Relaxed surfaces of Sr4SiSn (R-3m)

Miller indices refer to the conventional cell with roughly a = 5.5 Å, c = 54.3 Å. A slab's termination, or an adsorbate's site, needn't be the most stable one. Unless it was free, the lattice is the bulk crystal's, which may come from another functional.

A (0001) slab (2 Si, 2 Sn and 8 Sr atoms), relaxed in r2SCAN:
12
Lattice="5.5352 0 0 -2.7676 4.7937 0 0 0 31.1162" pbc="T T F"
Sr 0 0 7.709
Sn 0 3.196 8.861
Sr 2.768 1.598 10.099
Sr 0 3.196 12.356
Si 2.768 1.598 13.398
Sr 0 0 14.465
Sr 2.768 1.598 16.651
Si 0 0 17.718
Sr 0 3.196 18.76
Sr 0 0 21.018
Sn 0 3.196 22.255
Sr 2.768 1.598 23.407

A (0001) slab with O added as an adsorbate (1 O, 2 Si, 2 Sn and 8 Sr atoms), relaxed in r2SCAN with the first 9 atoms held:
13
Lattice="5.5352 0 0 -2.7676 4.7937 0 0 0 31.1162" pbc="T T F"
Sr 0 0 6.459
Sn 0 3.196 7.611
Sr 2.768 1.598 8.849
Sr 0 3.196 11.106
Si 2.768 1.598 12.148
Sr 0 0 13.215
Sr 2.768 1.598 15.401
Si 0 0 16.468
Sr 0 3.196 17.51
Sr 0.014 0.036 19.901
Sn -0.049 3.353 21.107
O 1.958 3.622 21.674
Sr 2.873 1.721 22.424

A (0001) slab with O added as an adsorbate (1 O, 2 Si, 2 Sn and 8 Sr atoms), relaxed in r2SCAN with the first 9 atoms held:
13
Lattice="5.5352 0 0 -2.7676 4.7937 0 0 0 31.1162" pbc="T T F"
Sr 0 0 6.459
Sn 0 3.196 7.611
Sr 2.768 1.598 8.849
Sr 0 3.196 11.106
Si 2.768 1.598 12.148
Sr 0 0 13.215
Sr 2.768 1.598 15.401
Si 0 0 16.468
Sr 0 3.196 17.51
Sr 0.389 0.142 19.573
O -1.131 2.778 19.664
Sn 0.445 3.401 21.038
Sr 3.261 1.884 21.605

A (0001) slab with S added as an adsorbate (1 S, 2 Si, 2 Sn and 8 Sr atoms), relaxed in r2SCAN with the first 9 atoms held:
13
Lattice="5.5352 0 0 -2.7676 4.7937 0 0 0 31.1162" pbc="T T F"
Sr 0 0 6.459
Sn 0 3.196 7.611
Sr 2.768 1.598 8.849
Sr 0 3.196 11.106
Si 2.768 1.598 12.148
Sr 0 0 13.215
Sr 2.768 1.598 15.401
Si 0 0 16.468
Sr 0 3.196 17.51
Sr -2.635 4.714 19.887
Sn 0.11 3.126 20.852
Sr 2.956 1.485 22.324
S -1.488 4.051 22.67
